Relaxed point defects in PtHgV2O8 (C2/m)

Each is one defect in a periodic cell, named by the atoms that it adds and removes. Nearby atoms may have rearranged, and its site needn't be the most stable one. Unless it was free, the lattice is the bulk crystal's, which may come from another functional.

N in place of one O atom (Hg8NO63Pt8V16, charge +1), loosely relaxed in r2SCAN:
96
Lattice="0 11.2405 0 -8.3873 5.6203 6.8926 8.6113 5.6203 6.8787" pbc="T T T"
Pt 0.002 5.617 0.008
O -0.193 1.324 1.486
V -1.201 2.805 1.539
O -0.16 4.253 1.455
O -0.181 6.95 1.48
V -1.204 8.416 1.531
O -0.177 9.884 1.453
O -1.973 2.827 3.001
O 2.313 5.62 2.995
O -1.979 8.44 2.992
O 2.301 11.215 3.016
Hg 0.062 5.605 3.444
Hg 0.007 11.236 3.444
O -2.201 5.673 3.903
O 2.093 8.425 3.881
O -2.256 11.254 3.902
O 1.997 14.073 3.869
V 5.55 5.564 5.333
V 1.318 8.431 5.342
V 1.285 14.062 5.348
O 4.583 15.281 5.316
V -2.946 5.628 5.372
O 0.283 6.98 5.42
O 4.563 9.712 5.389
O 0.295 9.902 5.398
V -2.97 11.24 5.386
V 5.564 11.195 5.356
O 0.26 12.592 5.403
O -3.959 15.39 5.403
O 0.254 15.526 5.418
O 4.504 7.002 5.461
O -4.011 7.057 5.504
O -3.944 9.731 5.463
O 4.502 12.625 5.457
O -4.001 12.699 5.487
O 6.645 5.565 6.635
O 2.411 8.428 6.639
O -1.827 11.233 6.638
O 6.661 11.205 6.65
O 2.412 14.05 6.622
O -1.839 5.633 6.66
O -6.092 8.468 6.655
O -6.091 14.095 6.669
Pt 0.118 5.628 6.878
Pt 4.365 8.4 6.879
Pt 0.128 11.248 6.861
Pt 4.363 14.025 6.862
Pt -4.133 14.082 6.889
Pt 8.589 16.859 6.88
Pt -4.144 8.415 6.966
O 6.317 8.393 7.121
O -6.432 11.264 7.135
O 2.079 11.255 7.091
O 6.316 14.009 7.115
O -2.177 14.051 7.101
O -6.471 16.899 7.142
O 2.072 16.859 7.103
O -2.19 8.433 7.164
O -0.02 6.971 8.341
O 4.216 9.789 8.298
O -4.241 9.877 8.316
O -0.009 9.913 8.326
O -0.041 12.595 8.325
O 4.217 15.407 8.292
O -4.274 15.456 8.293
O -0.049 15.515 8.332
O 4.179 7.087 8.364
N -4.395 7.234 8.418
V -1.02 8.449 8.42
V 3.176 11.238 8.387
V -5.321 11.278 8.42
O 4.176 12.724 8.358
O -4.311 12.766 8.375
V -1.069 14.054 8.394
V -5.366 16.849 8.429
V 3.173 16.847 8.396
O -1.686 8.463 9.917
O 2.416 11.212 9.854
O -1.831 14.057 9.861
O 2.415 16.814 9.866
Hg 4.401 8.443 10.312
Hg 0.181 11.256 10.317
Hg 4.404 14.049 10.329
Hg 0.181 16.887 10.325
Hg -4.056 19.533 10.333
Hg -4.051 13.987 10.352
O -2.064 11.275 10.773
O 2.172 14.03 10.778
O -2.06 16.866 10.782
O 2.176 19.656 10.791
V 1.409 14.058 12.244
O 0.382 12.599 12.327
O 0.406 15.529 12.301
O 0.386 18.225 12.335
V 1.409 19.683 12.255
O 0.392 21.151 12.296

N in place of one O atom (Hg8NO63Pt8V16, atomic moments summing to 0.7 μB), loosely relaxed in r2SCAN:
96
Lattice="0 11.2405 0 -8.3873 5.6203 6.8926 8.6113 5.6203 6.8787" pbc="T T T"
O -0.155 4.249 1.442
O -0.17 9.871 1.435
O -0.187 1.322 1.46
V -1.191 2.798 1.519
O -0.175 6.944 1.469
V -1.196 8.411 1.516
O -1.953 2.82 2.986
O 2.297 5.618 2.991
O -1.96 8.437 2.983
O 2.255 11.204 3.001
Hg 0.055 5.602 3.444
Hg 0.012 11.23 3.443
Hg -4.188 8.442 3.458
Hg 4.309 8.378 3.451
O -2.195 5.665 3.907
O 2.059 8.415 3.887
O -2.212 11.26 3.889
O 1.972 14.052 3.875
V 5.542 5.564 5.328
O 4.56 15.291 5.323
V -2.948 5.627 5.377
O 0.267 6.974 5.432
O 4.497 7.005 5.449
V 1.301 8.426 5.356
O 4.544 9.712 5.386
O -3.944 9.763 5.415
O 0.282 9.892 5.421
V -2.955 11.24 5.367
V 5.551 11.192 5.353
O 0.245 12.59 5.421
V 1.27 14.054 5.357
O -3.96 15.391 5.405
O 0.244 15.521 5.423
O -3.998 7.06 5.499
O 4.494 12.618 5.459
O -3.991 12.696 5.457
O 6.645 5.565 6.619
O 2.408 8.42 6.644
O -1.838 11.229 6.647
O 6.659 11.199 6.638
O 2.408 14.044 6.626
O -1.846 5.625 6.671
O -6.095 8.459 6.653
O -6.092 14.077 6.652
Pt -4.138 8.437 6.943
Pt 4.362 8.396 6.877
Pt 0.118 11.243 6.879
Pt 4.359 14.019 6.864
Pt -4.135 14.069 6.886
Pt 0.113 16.861 6.888
O 6.317 8.393 7.107
O 2.074 11.249 7.114
O -6.432 11.261 7.125
O 6.315 14.006 7.105
O -2.181 14.053 7.118
O -6.456 16.882 7.126
O 2.069 16.853 7.11
O -2.183 8.433 7.192
O 4.221 9.78 8.305
O -4.256 9.872 8.32
O 0.002 9.903 8.346
O -0.049 12.588 8.345
O 4.221 15.403 8.293
O -4.282 15.451 8.315
O -0.048 15.506 8.343
O -0.014 6.96 8.358
O 4.188 7.08 8.361
N -4.384 7.222 8.437
V -1.016 8.441 8.439
V 3.185 11.233 8.399
V -5.328 11.273 8.417
O 4.183 12.719 8.365
O -4.318 12.757 8.375
V -1.075 14.049 8.408
V -5.374 16.835 8.429
V 3.179 16.843 8.396
O -1.682 8.452 9.936
O 2.437 11.209 9.871
O -1.837 14.056 9.874
O 2.429 16.814 9.869
Hg 4.419 8.429 10.318
Hg 0.181 11.251 10.32
Hg 0.176 16.872 10.325
Hg -4.06 19.551 10.333
O -2.084 11.263 10.762
O 2.184 14.027 10.773
O -2.084 16.86 10.774
O 2.18 19.648 10.774
V 1.419 14.051 12.238
V 1.415 19.671 12.238
O 0.38 12.597 12.31
O 0.403 15.52 12.288
O 0.384 18.217 12.319
O 0.397 21.14 12.282
Pt 0.207 11.231 13.756
Pt 0.226 16.852 13.766
